Relaxed surfaces of BiTe3Cs3 (Pnma)

Miller indices refer to the conventional cell with roughly a = 9.8 Å, b = 16.0 Å, c = 9.5 Å. A slab's termination, or an adsorbate's site, needn't be the most stable one. Unless it was free, the lattice is the bulk crystal's, which may come from another functional.

A (111) slab (8 Bi, 24 Cs and 24 Te atoms), relaxed in r2SCAN+rVV10 with the first 22 atoms held:
56
Lattice="13.5532 0 0 -6.4378 17.3576 0 0 0 28.4406" pbc="T T F"
Cs 7.939 1.252 12.162
Bi 8.701 9.918 12.194
Cs 5.083 13.303 12.304
Cs 1.355 4.597 12.369
Te 1.07 12.363 12.447
Te 11.115 3.664 12.495
Cs -1.74 14.861 12.911
Te 5.938 9.597 12.952
Cs 8.177 6.117 13.065
Te 2.702 0.786 13.263
Cs 12.597 0.466 14.018
Cs 0.278 8.974 14.422
Te 10.174 8.654 15.178
Cs 4.698 3.324 15.376
Cs 8.177 11.938 15.529
Te 0.499 17.201 15.489
Te 1.761 5.777 15.945
Te 5.367 14.435 15.993
Cs 11.521 4.843 16.072
Cs 1.355 13.495 16.137
Bi -2.264 16.88 16.247
Cs 4.936 8.188 16.278
Cs 7.15 11.408 8.424
Te 3.491 11.258 8.845
Te 0.417 2.614 9.188
Cs -1.735 5.964 9.381
Cs 1.827 14.633 9.373
Te 8.874 8.405 9.707
Cs 4.969 7.385 9.82
Te -1.067 16.982 9.838
Bi 11.313 2.114 10.021
Cs -1.417 10.814 10.024
Cs -5.115 16.352 9.97
Te 1.023 8.025 10.71
Te 4.713 16.686 10.748
Bi 3.78 1.839 10.756
Bi 2.764 10.237 11.406
Te -4.667 12.753 11.421
Te 5.386 4.047 11.676
Te 7.49 5.394 16.764
Te -2.449 14.045 17.02
Bi 3.674 16.561 17.035
Te 11.852 1.415 17.731
Bi 9.095 7.601 17.684
Te 1.725 10.112 17.692
Bi 1.562 7.327 18.42
Cs -5.699 15.984 18.417
Cs -2.001 10.446 18.471
Cs 7.906 2.056 18.62
Te 7.505 9.816 18.602
Te 4.001 1.036 18.733
Cs 1.057 3.477 19.059
Cs 4.611 12.165 19.068
Te -1.095 6.826 19.252
Te 2.946 15.54 19.595
Cs -0.713 15.39 20.017

A (100) slab (8 Bi, 24 Cs and 24 Te atoms), relaxed in r2SCAN+rVV10:
56
Lattice="9.8202 0 0 0 15.9837 0 0 0 38.4495" pbc="T T F"
Cs 8.281 11.988 8.473
Bi 4.242 11.988 8.94
Te 5.655 9.73 10.016
Te 5.655 14.246 10.016
Te 1.682 11.988 10.255
Cs 2.631 8.852 12.205
Cs 2.631 15.123 12.205
Cs 7.148 0.9 12.318
Cs 7.148 7.092 12.318
Cs 6.358 11.988 13.028
Bi 0.536 11.988 13.464
Te 8.099 3.996 14.192
Te 4.212 1.624 14.535
Te 4.212 6.368 14.535
Te 9.114 9.571 14.551
Te 9.114 14.405 14.551
Te 3.091 11.988 14.78
Bi 5.551 3.996 15.535
Cs 1.484 3.996 16.157
Cs 7.464 0.863 16.938
Cs 7.464 7.128 16.938
Cs 2.391 8.823 16.876
Cs 2.391 15.153 16.876
Cs 8.41 11.988 17.521
Bi 4.362 11.988 18.151
Te 6.706 3.996 18.995
Te 0.756 1.664 19.181
Te 0.756 6.328 19.181
Te 5.666 9.656 19.269
Te 5.666 14.319 19.269
Te 1.796 11.988 19.455
Bi 9.272 3.996 20.298
Cs 3.5 3.996 20.928
Cs 2.554 8.855 21.511
Cs 2.554 15.12 21.511
Cs 7.301 0.831 21.573
Cs 7.301 7.161 21.573
Cs 6.394 11.988 22.292
Bi 0.641 11.988 22.915
Te 8.002 3.996 23.67
Te 4.204 1.579 23.898
Te 4.204 6.413 23.898
Te 9.122 9.616 23.914
Te 9.122 14.36 23.914
Te 3.189 11.988 24.257
Bi 5.447 3.996 24.985
Cs 1.448 3.996 25.421
Cs 2.238 8.892 26.132
Cs 2.238 15.084 26.132
Cs 7.541 0.861 26.244
Cs 7.541 7.131 26.244
Te 6.592 3.996 28.194
Te 0.744 1.738 28.433
Te 0.744 6.254 28.433
Bi 9.152 3.996 29.509
Cs 3.371 3.996 29.977
